Relaxed structures from a DFT study of Pb on Ru's site at the coherent twin boundary on (10-12) in Ru (P63/mmc)

They can include metastable forms and reference structures, such as a clean host or a free molecule. Learned potentials proposed many of the starting structures, and made any amorphous part.

A guest at one site (PbRu263), relaxed in r2SCAN:
264
Lattice="8.1128 -6.3332 0 8.1128 6.3332 0 0 0 34.8499" pbc="T T T"
Ru 2.705 -0.4 0.446
Ru 5.409 -0.398 0.448
Ru 8.114 -0.397 0.448
Ru 10.815 -0.397 0.448
Ru 13.521 -0.398 0.448
Ru 8.112 5.934 0.446
Ru 8.114 -4.151 0.962
Ru 10.816 -4.151 0.962
Ru 5.408 -4.146 0.965
Ru 5.409 2.187 0.965
Ru 8.113 2.186 0.967
Ru 10.817 2.186 0.967
Ru 4.054 -2.139 2.005
Ru 6.761 -2.139 1.998
Ru 9.465 -2.135 2.01
Ru 12.169 -2.139 1.998
Ru 6.763 4.194 2.005
Ru 9.465 4.194 2.004
Ru 4.054 0.453 2.541
Ru 6.76 0.459 2.542
Ru 12.17 0.459 2.542
Ru 14.876 0.453 2.541
Ru 1.352 0.461 2.55
Ru 9.465 0.457 2.554
Ru 5.406 -3.86 3.594
Ru 8.115 -3.861 3.601
Ru 10.815 -3.861 3.601
Ru 5.411 2.473 3.594
Ru 8.111 2.473 3.6
Ru 10.819 2.473 3.6
Ru 2.706 -1.27 4.094
Ru 5.409 -1.267 4.088
Ru 8.108 -1.275 4.079
Ru 10.822 -1.275 4.079
Ru 13.52 -1.267 4.088
Ru 8.111 5.063 4.094
Ru 1.352 0.718 5.174
Ru 4.056 0.717 5.174
Ru 6.763 0.724 5.17
Ru 9.465 0.706 5.192
Ru 12.167 0.724 5.17
Ru 14.874 0.717 5.174
Ru 4.057 -3.031 5.708
Ru 6.753 -3.045 5.686
Ru 9.465 -3.031 5.722
Ru 12.177 -3.045 5.686
Ru 6.76 3.302 5.708
Ru 9.465 3.299 5.704
Ru 8.055 -1.062 6.624
Ru 10.875 -1.062 6.624
Ru 2.698 -1.031 6.685
Ru 5.4 -1.042 6.664
Ru 13.53 -1.042 6.664
Ru 8.119 5.302 6.685
Ru 8.111 -4.665 7.314
Ru 2.706 1.668 7.314
Ru 5.4 1.712 7.326
Ru 13.53 1.712 7.326
Ru 8.068 1.756 7.287
Ru 10.862 1.756 7.287
Ru 9.465 -2.877 8.64
Ru 4.071 -2.726 8.64
Ru 6.786 -2.742 8.64
Ru 12.144 -2.742 8.64
Ru 1.352 -0.162 8.64
Ru 4.078 -0.157 8.64
Ru 14.852 -0.157 8.64
Ru 6.649 -0.148 8.64
Pb 9.465 -0.129 8.64
Ru 12.281 -0.148 8.64
Ru 6.746 3.607 8.64
Ru 9.465 3.611 8.64
Ru 8.111 -4.665 9.965
Ru 2.706 1.668 9.965
Ru 5.4 1.712 9.953
Ru 13.53 1.712 9.953
Ru 8.068 1.756 9.992
Ru 10.862 1.756 9.992
Ru 2.698 -1.031 10.594
Ru 5.4 -1.042 10.615
Ru 13.53 -1.042 10.615
Ru 8.119 5.302 10.594
Ru 8.055 -1.062 10.655
Ru 10.875 -1.062 10.655
Ru 4.057 -3.031 11.571
Ru 6.753 -3.045 11.593
Ru 9.465 -3.031 11.557
Ru 12.177 -3.045 11.593
Ru 6.76 3.302 11.571
Ru 9.465 3.299 11.575
Ru 1.352 0.718 12.105
Ru 4.056 0.717 12.105
Ru 6.763 0.724 12.109
Ru 9.465 0.706 12.087
Ru 12.167 0.724 12.109
Ru 14.874 0.717 12.105
Ru 2.706 -1.27 13.185
Ru 5.409 -1.267 13.191
Ru 8.108 -1.275 13.2
Ru 10.822 -1.275 13.2
Ru 13.52 -1.267 13.191
Ru 8.111 5.063 13.185
Ru 5.406 -3.86 13.685
Ru 8.115 -3.861 13.679
Ru 10.815 -3.861 13.679
Ru 5.411 2.473 13.685
Ru 8.111 2.473 13.679
Ru 10.819 2.473 13.679
Ru 1.352 0.461 14.729
Ru 4.054 0.453 14.738
Ru 6.76 0.459 14.738
Ru 9.465 0.457 14.726
Ru 12.17 0.459 14.738
Ru 14.876 0.453 14.738
Ru 4.054 -2.139 15.275
Ru 6.761 -2.139 15.281
Ru 9.465 -2.135 15.269
Ru 12.169 -2.139 15.281
Ru 6.763 4.194 15.275
Ru 9.465 4.194 15.275
Ru 8.114 -4.151 16.317
Ru 10.816 -4.151 16.317
Ru 5.408 -4.146 16.315
Ru 5.409 2.187 16.315
Ru 8.113 2.186 16.312
Ru 10.817 2.186 16.312
Ru 2.705 -0.4 16.834
Ru 5.409 -0.398 16.831
Ru 8.114 -0.397 16.831
Ru 10.815 -0.397 16.831
Ru 13.521 -0.398 16.831
Ru 8.112 5.934 16.834
Ru 4.056 -2.418 17.897
Ru 6.761 -2.416 17.898
Ru 9.465 -2.419 17.894
Ru 12.169 -2.416 17.898
Ru 6.761 3.915 17.897
Ru 9.465 3.92 17.893
Ru 6.761 -5.002 18.415
Ru 9.465 -5.003 18.415
Ru 4.056 1.332 18.415
Ru 6.762 1.332 18.414
Ru 9.465 1.333 18.415
Ru 12.168 1.332 18.414
Ru 2.704 -0.678 19.453
Ru 5.409 -0.677 19.452
Ru 8.113 -0.677 19.452
Ru 10.817 -0.677 19.452
Ru 13.521 -0.677 19.452
Ru 8.113 5.656 19.453
Ru 5.408 -3.271 19.992
Ru 8.113 -3.27 19.992
Ru 10.817 -3.27 19.992
Ru 5.409 3.062 19.992
Ru 8.113 3.063 19.991
Ru 10.816 3.063 19.991
Ru 1.352 1.044 21.048
Ru 4.057 1.046 21.047
Ru 6.761 1.044 21.048
Ru 9.465 1.044 21.049
Ru 12.169 1.044 21.048
Ru 14.873 1.046 21.047
Ru 4.056 -1.545 21.542
Ru 6.761 -1.545 21.541
Ru 9.465 -1.545 21.541
Ru 12.169 -1.545 21.541
Ru 6.761 4.788 21.542
Ru 9.465 4.788 21.541
Ru 5.409 -3.535 22.62
Ru 8.113 -3.535 22.619
Ru 10.817 -3.535 22.619
Ru 5.409 2.798 22.62
Ru 8.112 2.798 22.619
Ru 10.818 2.798 22.619
Ru 5.408 0.217 23.15
Ru 13.521 0.217 23.15
Ru 8.113 -6.116 23.15
Ru 2.705 0.217 23.15
Ru 8.112 0.217 23.15
Ru 10.817 0.217 23.15
Ru 4.057 -1.779 24.117
Ru 6.761 -1.78 24.118
Ru 9.465 -1.779 24.117
Ru 12.169 -1.78 24.118
Ru 6.76 4.554 24.117
Ru 9.465 4.553 24.118
Ru 6.761 -4.51 24.756
Ru 9.465 -4.511 24.757
Ru 4.056 1.823 24.756
Ru 6.761 1.822 24.757
Ru 9.465 1.824 24.756
Ru 12.169 1.822 24.757
Ru 5.408 -2.659 26.065
Ru 8.114 -2.659 26.065
Ru 10.816 -2.659 26.065
Ru 2.704 -0.07 26.065
Ru 5.408 -0.07 26.065
Ru 8.113 -0.069 26.065
Ru 10.817 -0.069 26.065
Ru 13.522 -0.07 26.065
Ru 5.409 3.674 26.065
Ru 8.112 3.675 26.065
Ru 10.818 3.675 26.065
Ru 8.113 6.264 26.065
Ru 6.761 -4.51 27.373
Ru 9.465 -4.511 27.372
Ru 4.056 1.823 27.373
Ru 6.761 1.822 27.372
Ru 9.465 1.824 27.373
Ru 12.169 1.822 27.372
Ru 4.057 -1.779 28.012
Ru 6.761 -1.78 28.012
Ru 9.465 -1.779 28.013
Ru 12.169 -1.78 28.012
Ru 6.76 4.554 28.012
Ru 9.465 4.553 28.011
Ru 8.113 -6.116 28.979
Ru 2.705 0.217 28.979
Ru 5.408 0.217 28.979
Ru 8.112 0.217 28.979
Ru 10.817 0.217 28.979
Ru 13.521 0.217 28.979
Ru 5.409 -3.535 29.509
Ru 8.113 -3.535 29.51
Ru 10.817 -3.535 29.51
Ru 5.409 2.798 29.509
Ru 8.112 2.798 29.51
Ru 10.818 2.798 29.51
Ru 4.056 -1.545 30.587
Ru 6.761 -1.545 30.588
Ru 9.465 -1.545 30.588
Ru 12.169 -1.545 30.588
Ru 6.761 4.788 30.587
Ru 9.465 4.788 30.589
Ru 1.352 1.044 31.081
Ru 4.057 1.046 31.082
Ru 6.761 1.044 31.082
Ru 9.465 1.044 31.081
Ru 12.169 1.044 31.082
Ru 14.873 1.046 31.082
Ru 5.408 -3.271 32.137
Ru 8.113 -3.27 32.137
Ru 10.817 -3.27 32.137
Ru 5.409 3.062 32.137
Ru 8.113 3.063 32.138
Ru 10.816 3.063 32.138
Ru 2.704 -0.678 32.676
Ru 5.409 -0.677 32.678
Ru 8.113 -0.677 32.677
Ru 10.817 -0.677 32.677
Ru 13.521 -0.677 32.678
Ru 8.113 5.656 32.676
Ru 6.761 -5.002 33.714
Ru 9.465 -5.003 33.714
Ru 4.056 1.332 33.714
Ru 6.762 1.332 33.715
Ru 9.465 1.333 33.714
Ru 12.168 1.332 33.715
Ru 4.056 -2.418 34.232
Ru 6.761 -2.416 34.232
Ru 9.465 -2.419 34.236
Ru 12.169 -2.416 34.232
Ru 6.761 3.915 34.232
Ru 9.465 3.92 34.236

A guest at one site (PbRu263), relaxed in r2SCAN:
264
Lattice="8.1128 -6.3332 0 8.1128 6.3332 0 0 0 34.8499" pbc="T T T"
Ru 2.705 -0.403 0.44
Ru 5.408 -0.396 0.445
Ru 8.111 -0.395 0.447
Ru 10.819 -0.395 0.447
Ru 13.522 -0.396 0.445
Ru 8.112 5.931 0.44
Ru 5.409 -4.145 0.965
Ru 8.112 -4.149 0.956
Ru 10.818 -4.149 0.956
Ru 5.408 2.189 0.965
Ru 8.113 2.184 0.96
Ru 10.817 2.184 0.96
Ru 4.056 -2.139 2
Ru 6.759 -2.135 1.997
Ru 9.465 -2.14 1.996
Ru 12.171 -2.135 1.997
Ru 6.761 4.194 2
Ru 9.465 4.199 2.006
Ru 1.352 0.457 2.538
Ru 4.058 0.457 2.544
Ru 6.757 0.459 2.541
Ru 9.465 0.459 2.542
Ru 12.172 0.459 2.541
Ru 14.872 0.457 2.544
Ru 5.41 -3.86 3.597
Ru 8.107 -3.864 3.578
Ru 10.823 -3.864 3.578
Ru 5.407 2.473 3.597
Ru 8.111 2.476 3.596
Ru 10.819 2.476 3.596
Ru 2.707 -1.272 4.092
Ru 5.412 -1.272 4.095
Ru 8.11 -1.27 4.08
Ru 10.82 -1.27 4.08
Ru 13.518 -1.272 4.095
Ru 8.11 5.061 4.092
Ru 1.352 0.729 5.163
Ru 4.069 0.722 5.159
Ru 6.768 0.718 5.176
Ru 9.465 0.724 5.171
Ru 12.162 0.718 5.176
Ru 14.861 0.722 5.159
Ru 9.465 -3.03 5.633
Ru 4.061 -3.033 5.703
Ru 6.77 -3.03 5.703
Ru 12.16 -3.03 5.703
Ru 6.756 3.3 5.703
Ru 9.465 3.309 5.705
Ru 8.091 -0.986 6.648
Ru 10.839 -0.986 6.648
Ru 2.704 -1.046 6.679
Ru 5.416 -1.042 6.682
Ru 13.514 -1.042 6.682
Ru 8.113 5.287 6.679
Ru 8.07 -4.755 7.219
Ru 2.748 1.578 7.219
Ru 5.399 1.698 7.322
Ru 8.117 1.715 7.325
Ru 10.813 1.715 7.325
Ru 13.531 1.698 7.322
Ru 4.068 -2.758 8.64
Pb 9.465 -2.779 8.64
Ru 6.699 -2.716 8.64
Ru 12.231 -2.716 8.64
Ru 1.352 -0.161 8.64
Ru 4.058 -0.177 8.64
Ru 14.872 -0.177 8.64
Ru 6.763 -0.131 8.64
Ru 9.465 -0.11 8.64
Ru 12.167 -0.131 8.64
Ru 6.749 3.575 8.64
Ru 9.465 3.601 8.64
Ru 5.399 1.698 9.957
Ru 8.117 1.715 9.954
Ru 10.813 1.715 9.954
Ru 13.531 1.698 9.957
Ru 8.07 -4.755 10.061
Ru 2.748 1.578 10.061
Ru 2.704 -1.046 10.6
Ru 5.416 -1.042 10.597
Ru 8.091 -0.986 10.631
Ru 10.839 -0.986 10.631
Ru 13.514 -1.042 10.597
Ru 8.113 5.287 10.6
Ru 4.061 -3.033 11.576
Ru 6.77 -3.03 11.576
Ru 9.465 -3.03 11.646
Ru 12.16 -3.03 11.576
Ru 6.756 3.3 11.576
Ru 9.465 3.309 11.574
Ru 1.352 0.729 12.117
Ru 4.069 0.722 12.12
Ru 6.768 0.718 12.103
Ru 9.465 0.724 12.108
Ru 12.162 0.718 12.103
Ru 14.861 0.722 12.12
Ru 2.707 -1.272 13.188
Ru 5.412 -1.272 13.184
Ru 8.11 -1.27 13.199
Ru 10.82 -1.27 13.199
Ru 13.518 -1.272 13.184
Ru 8.11 5.061 13.188
Ru 5.41 -3.86 13.682
Ru 8.107 -3.864 13.701
Ru 10.823 -3.864 13.701
Ru 5.407 2.473 13.682
Ru 8.111 2.476 13.683
Ru 10.819 2.476 13.683
Ru 1.352 0.457 14.742
Ru 4.058 0.457 14.735
Ru 6.757 0.459 14.738
Ru 9.465 0.459 14.737
Ru 12.172 0.459 14.738
Ru 14.872 0.457 14.735
Ru 4.056 -2.139 15.279
Ru 6.759 -2.135 15.282
Ru 9.465 -2.14 15.283
Ru 12.171 -2.135 15.282
Ru 6.761 4.194 15.279
Ru 9.465 4.199 15.273
Ru 5.409 -4.145 16.314
Ru 8.112 -4.149 16.323
Ru 10.818 -4.149 16.323
Ru 5.408 2.189 16.314
Ru 8.113 2.184 16.319
Ru 10.817 2.184 16.319
Ru 2.705 -0.403 16.839
Ru 5.408 -0.396 16.834
Ru 8.111 -0.395 16.832
Ru 10.819 -0.395 16.832
Ru 13.522 -0.396 16.834
Ru 8.112 5.931 16.839
Ru 4.057 -2.415 17.897
Ru 6.761 -2.417 17.902
Ru 9.465 -2.416 17.9
Ru 12.169 -2.417 17.902
Ru 6.76 3.918 17.897
Ru 9.465 3.917 17.898
Ru 6.76 -5 18.419
Ru 9.465 -5.004 18.421
Ru 4.057 1.333 18.419
Ru 6.76 1.333 18.417
Ru 9.465 1.336 18.414
Ru 12.17 1.333 18.417
Ru 2.705 -0.677 19.456
Ru 5.408 -0.677 19.455
Ru 8.113 -0.677 19.455
Ru 10.817 -0.677 19.455
Ru 13.521 -0.677 19.455
Ru 8.112 5.656 19.456
Ru 5.409 -3.27 19.995
Ru 8.113 -3.271 19.995
Ru 10.817 -3.271 19.995
Ru 5.408 3.063 19.995
Ru 8.113 3.063 19.993
Ru 10.817 3.063 19.993
Ru 6.761 1.046 21.049
Ru 9.465 1.045 21.049
Ru 12.169 1.046 21.049
Ru 1.352 1.046 21.05
Ru 4.056 1.045 21.051
Ru 14.873 1.045 21.051
Ru 4.057 -1.544 21.543
Ru 6.761 -1.544 21.544
Ru 9.465 -1.544 21.544
Ru 12.169 -1.544 21.544
Ru 6.76 4.789 21.543
Ru 9.465 4.789 21.543
Ru 5.408 -3.534 22.621
Ru 8.113 -3.534 22.621
Ru 10.817 -3.534 22.621
Ru 5.409 2.799 22.621
Ru 8.112 2.799 22.62
Ru 10.818 2.799 22.62
Ru 8.113 -6.116 23.152
Ru 2.704 0.217 23.152
Ru 5.409 0.218 23.152
Ru 8.113 0.217 23.152
Ru 10.817 0.217 23.152
Ru 13.521 0.218 23.152
Ru 4.056 -1.779 24.118
Ru 6.761 -1.778 24.118
Ru 9.465 -1.778 24.119
Ru 12.169 -1.778 24.118
Ru 6.761 4.554 24.118
Ru 9.465 4.554 24.118
Ru 6.761 -4.51 24.757
Ru 9.465 -4.509 24.756
Ru 4.057 1.823 24.757
Ru 6.761 1.825 24.756
Ru 9.465 1.824 24.757
Ru 12.169 1.825 24.756
Ru 5.409 -2.658 26.065
Ru 8.112 -2.659 26.065
Ru 10.818 -2.659 26.065
Ru 2.704 -0.07 26.065
Ru 5.409 -0.069 26.065
Ru 8.113 -0.07 26.065
Ru 10.817 -0.07 26.065
Ru 13.521 -0.069 26.065
Ru 5.408 3.675 26.065
Ru 8.113 3.675 26.065
Ru 10.817 3.675 26.065
Ru 8.113 6.263 26.065
Ru 6.761 -4.51 27.372
Ru 9.465 -4.509 27.373
Ru 4.057 1.823 27.372
Ru 6.761 1.825 27.373
Ru 9.465 1.824 27.372
Ru 12.169 1.825 27.373
Ru 4.056 -1.779 28.011
Ru 6.761 -1.778 28.011
Ru 9.465 -1.778 28.01
Ru 12.169 -1.778 28.011
Ru 6.761 4.554 28.011
Ru 9.465 4.554 28.011
Ru 8.113 -6.116 28.977
Ru 2.704 0.217 28.977
Ru 5.409 0.218 28.977
Ru 8.113 0.217 28.977
Ru 10.817 0.217 28.977
Ru 13.521 0.218 28.977
Ru 5.408 -3.534 29.508
Ru 8.113 -3.534 29.508
Ru 10.817 -3.534 29.508
Ru 5.409 2.799 29.508
Ru 8.112 2.799 29.509
Ru 10.818 2.799 29.509
Ru 4.057 -1.544 30.586
Ru 6.761 -1.544 30.585
Ru 9.465 -1.544 30.585
Ru 12.169 -1.544 30.585
Ru 6.76 4.789 30.586
Ru 9.465 4.789 30.586
Ru 1.352 1.046 31.079
Ru 4.056 1.045 31.078
Ru 6.761 1.046 31.081
Ru 9.465 1.045 31.08
Ru 12.169 1.046 31.081
Ru 14.873 1.045 31.078
Ru 5.409 -3.27 32.134
Ru 8.113 -3.271 32.134
Ru 10.817 -3.271 32.134
Ru 5.408 3.063 32.134
Ru 8.113 3.063 32.136
Ru 10.817 3.063 32.136
Ru 2.705 -0.677 32.673
Ru 5.408 -0.677 32.674
Ru 8.113 -0.677 32.674
Ru 10.817 -0.677 32.674
Ru 13.521 -0.677 32.674
Ru 8.112 5.656 32.673
Ru 6.76 -5 33.71
Ru 9.465 -5.004 33.709
Ru 4.057 1.333 33.71
Ru 6.76 1.333 33.712
Ru 9.465 1.336 33.715
Ru 12.17 1.333 33.712
Ru 4.057 -2.415 34.232
Ru 6.761 -2.417 34.227
Ru 9.465 -2.416 34.229
Ru 12.169 -2.417 34.227
Ru 6.76 3.918 34.232
Ru 9.465 3.917 34.231

A guest at one site (PbRu263), relaxed in r2SCAN:
264
Lattice="8.1128 -6.3332 0 8.1128 6.3332 0 0 0 34.8499" pbc="T T T"
Ru 2.706 -0.411 0.439
Ru 5.408 -0.408 0.447
Ru 8.113 -0.408 0.446
Ru 10.817 -0.408 0.447
Ru 13.52 -0.411 0.439
Ru 8.113 5.926 0.445
Ru 5.409 -4.157 0.955
Ru 8.113 -4.158 0.959
Ru 10.817 -4.157 0.955
Ru 5.41 2.172 0.961
Ru 8.113 2.179 0.969
Ru 10.816 2.172 0.961
Ru 4.058 -2.15 1.992
Ru 6.761 -2.149 2
Ru 9.465 -2.149 2
Ru 12.168 -2.15 1.992
Ru 6.761 4.184 1.998
Ru 9.465 4.184 1.998
Ru 1.353 0.442 2.527
Ru 4.06 0.449 2.541
Ru 6.757 0.445 2.539
Ru 9.469 0.445 2.539
Ru 12.166 0.449 2.541
Ru 14.872 0.442 2.527
Ru 5.4 -3.879 3.575
Ru 8.113 -3.879 3.577
Ru 10.826 -3.879 3.575
Ru 5.411 2.464 3.604
Ru 8.113 2.455 3.597
Ru 10.815 2.464 3.604
Ru 2.712 -1.29 4.082
Ru 5.408 -1.288 4.107
Ru 8.113 -1.282 4.104
Ru 10.818 -1.288 4.107
Ru 13.514 -1.29 4.082
Ru 8.113 5.041 4.104
Ru 1.376 0.668 5.123
Ru 14.85 0.668 5.123
Ru 4.061 0.705 5.173
Ru 6.763 0.705 5.184
Ru 9.463 0.705 5.184
Ru 12.165 0.705 5.173
Ru 6.713 -2.993 5.62
Ru 9.513 -2.993 5.62
Ru 4.063 -3.034 5.701
Ru 12.163 -3.034 5.701
Ru 6.762 3.28 5.692
Ru 9.464 3.28 5.692
Ru 2.705 -1.041 6.668
Ru 5.415 -1.033 6.704
Ru 8.113 -1.043 6.691
Ru 10.811 -1.033 6.704
Ru 13.521 -1.041 6.668
Ru 8.113 5.228 6.682
Pb 8.113 -4.54 7.331
Ru 2.79 1.702 7.336
Ru 5.392 1.703 7.332
Ru 8.113 1.716 7.342
Ru 10.834 1.703 7.332
Ru 13.435 1.702 7.336
Ru 4.035 -0.166 8.644
Ru 12.191 -0.166 8.644
Ru 6.783 -0.111 8.643
Ru 9.443 -0.111 8.643
Ru 4.041 -2.755 8.659
Ru 12.184 -2.755 8.659
Ru 1.404 -0.175 8.654
Ru 14.822 -0.175 8.654
Ru 6.762 3.575 8.661
Ru 9.464 3.575 8.661
Ru 6.703 -2.633 8.82
Ru 9.523 -2.633 8.82
Ru 2.71 1.689 9.973
Ru 5.406 1.692 9.971
Ru 8.113 1.713 9.965
Ru 10.82 1.692 9.971
Ru 13.515 1.689 9.973
Ru 8.113 -4.711 10.086
Ru 2.709 -1.026 10.616
Ru 5.425 -1.011 10.601
Ru 8.113 -1.026 10.599
Ru 10.801 -1.011 10.601
Ru 13.517 -1.026 10.616
Ru 8.113 5.319 10.591
Ru 4.06 -3.018 11.574
Ru 6.755 -3.017 11.575
Ru 9.471 -3.017 11.575
Ru 12.166 -3.018 11.574
Ru 6.76 3.316 11.568
Ru 9.466 3.316 11.568
Ru 1.361 0.724 12.133
Ru 4.051 0.736 12.109
Ru 6.756 0.739 12.115
Ru 9.469 0.739 12.115
Ru 12.175 0.736 12.109
Ru 14.865 0.724 12.133
Ru 2.706 -1.26 13.185
Ru 5.407 -1.257 13.18
Ru 8.113 -1.259 13.176
Ru 10.819 -1.257 13.18
Ru 13.519 -1.26 13.185
Ru 8.113 5.066 13.188
Ru 8.113 -3.851 13.684
Ru 5.408 -3.846 13.683
Ru 10.818 -3.846 13.683
Ru 5.41 2.481 13.677
Ru 8.113 2.49 13.672
Ru 10.816 2.481 13.677
Ru 1.353 0.463 14.742
Ru 4.057 0.462 14.738
Ru 6.761 0.464 14.735
Ru 9.465 0.464 14.735
Ru 12.168 0.462 14.738
Ru 14.873 0.463 14.742
Ru 4.057 -2.128 15.275
Ru 6.76 -2.13 15.273
Ru 9.465 -2.13 15.273
Ru 12.169 -2.128 15.275
Ru 6.761 4.202 15.278
Ru 9.464 4.202 15.278
Ru 5.409 -4.138 16.314
Ru 8.113 -4.138 16.313
Ru 10.817 -4.138 16.314
Ru 5.408 2.196 16.31
Ru 8.113 2.191 16.316
Ru 10.817 2.196 16.31
Ru 2.705 -0.39 16.831
Ru 5.409 -0.39 16.83
Ru 8.113 -0.386 16.827
Ru 10.817 -0.39 16.83
Ru 13.521 -0.39 16.831
Ru 8.113 5.94 16.834
Ru 4.056 -2.412 17.897
Ru 6.761 -2.41 17.894
Ru 9.465 -2.41 17.894
Ru 12.17 -2.412 17.897
Ru 6.76 3.923 17.895
Ru 9.465 3.923 17.895
Ru 6.761 -4.996 18.415
Ru 9.465 -4.996 18.415
Ru 4.057 1.337 18.414
Ru 6.76 1.336 18.414
Ru 9.465 1.336 18.414
Ru 12.168 1.337 18.414
Ru 5.409 -0.671 19.449
Ru 10.817 -0.671 19.449
Ru 2.704 -0.672 19.452
Ru 8.113 -0.672 19.451
Ru 13.521 -0.672 19.452
Ru 8.113 5.662 19.451
Ru 5.409 -3.266 19.99
Ru 8.113 -3.265 19.989
Ru 10.817 -3.266 19.99
Ru 5.408 3.069 19.99
Ru 8.113 3.068 19.991
Ru 10.818 3.069 19.99
Ru 1.352 1.049 21.046
Ru 4.056 1.049 21.046
Ru 6.76 1.049 21.046
Ru 9.465 1.049 21.046
Ru 12.169 1.049 21.046
Ru 14.874 1.049 21.046
Ru 4.057 -1.541 21.54
Ru 6.761 -1.542 21.54
Ru 9.465 -1.542 21.54
Ru 12.169 -1.541 21.54
Ru 6.761 4.792 21.54
Ru 9.465 4.792 21.54
Ru 5.408 -3.531 22.617
Ru 8.113 -3.532 22.618
Ru 10.817 -3.531 22.617
Ru 5.408 2.801 22.617
Ru 8.113 2.801 22.617
Ru 10.817 2.801 22.617
Ru 8.113 -6.113 23.146
Ru 2.704 0.219 23.148
Ru 5.409 0.22 23.146
Ru 8.113 0.219 23.147
Ru 10.817 0.22 23.146
Ru 13.522 0.219 23.148
Ru 4.056 -1.777 24.115
Ru 6.761 -1.777 24.115
Ru 9.465 -1.777 24.115
Ru 12.169 -1.777 24.115
Ru 6.761 4.556 24.116
Ru 9.465 4.556 24.116
Ru 6.761 -4.511 24.755
Ru 9.465 -4.511 24.755
Ru 4.056 1.822 24.755
Ru 6.761 1.822 24.754
Ru 9.465 1.822 24.754
Ru 12.169 1.822 24.755
Ru 5.409 -2.66 26.06
Ru 8.113 -2.66 26.06
Ru 10.817 -2.66 26.06
Ru 2.704 -0.072 26.06
Ru 5.408 -0.071 26.064
Ru 8.113 -0.071 26.06
Ru 10.817 -0.071 26.064
Ru 13.521 -0.072 26.06
Ru 5.409 3.672 26.06
Ru 8.113 3.672 26.061
Ru 10.817 3.672 26.06
Ru 8.113 6.261 26.065
Ru 6.761 -4.512 27.37
Ru 9.465 -4.512 27.37
Ru 4.056 1.82 27.37
Ru 6.761 1.82 27.37
Ru 9.465 1.82 27.37
Ru 12.17 1.82 27.37
Ru 4.056 -1.785 28.008
Ru 6.761 -1.786 28.008
Ru 9.465 -1.786 28.008
Ru 12.169 -1.785 28.008
Ru 6.761 4.548 28.008
Ru 9.465 4.548 28.008
Ru 8.113 -6.122 28.974
Ru 2.704 0.212 28.975
Ru 5.409 0.21 28.973
Ru 8.113 0.212 28.976
Ru 10.817 0.21 28.973
Ru 13.521 0.212 28.975
Ru 5.409 -3.542 29.506
Ru 8.113 -3.541 29.505
Ru 10.817 -3.542 29.506
Ru 5.408 2.792 29.506
Ru 8.113 2.791 29.505
Ru 10.817 2.792 29.506
Ru 4.057 -1.552 30.583
Ru 6.761 -1.552 30.584
Ru 9.464 -1.552 30.584
Ru 12.169 -1.552 30.583
Ru 6.761 4.781 30.583
Ru 9.465 4.781 30.583
Ru 1.352 1.036 31.077
Ru 4.057 1.037 31.077
Ru 6.76 1.037 31.077
Ru 9.465 1.037 31.077
Ru 12.169 1.037 31.077
Ru 14.873 1.036 31.077
Ru 5.409 -3.278 32.134
Ru 8.113 -3.277 32.133
Ru 10.817 -3.278 32.134
Ru 5.408 3.055 32.132
Ru 8.113 3.054 32.134
Ru 10.817 3.055 32.132
Ru 2.703 -0.685 32.671
Ru 5.409 -0.686 32.673
Ru 8.113 -0.681 32.676
Ru 10.816 -0.686 32.673
Ru 13.522 -0.685 32.671
Ru 8.113 5.647 32.672
Ru 6.762 -5.012 33.707
Ru 9.464 -5.012 33.707
Ru 4.057 1.322 33.708
Ru 6.761 1.321 33.708
Ru 9.465 1.321 33.708
Ru 12.169 1.322 33.708
Ru 4.056 -2.428 34.226
Ru 6.76 -2.427 34.229
Ru 9.465 -2.427 34.229
Ru 12.169 -2.428 34.226
Ru 6.761 3.903 34.226
Ru 9.465 3.903 34.226
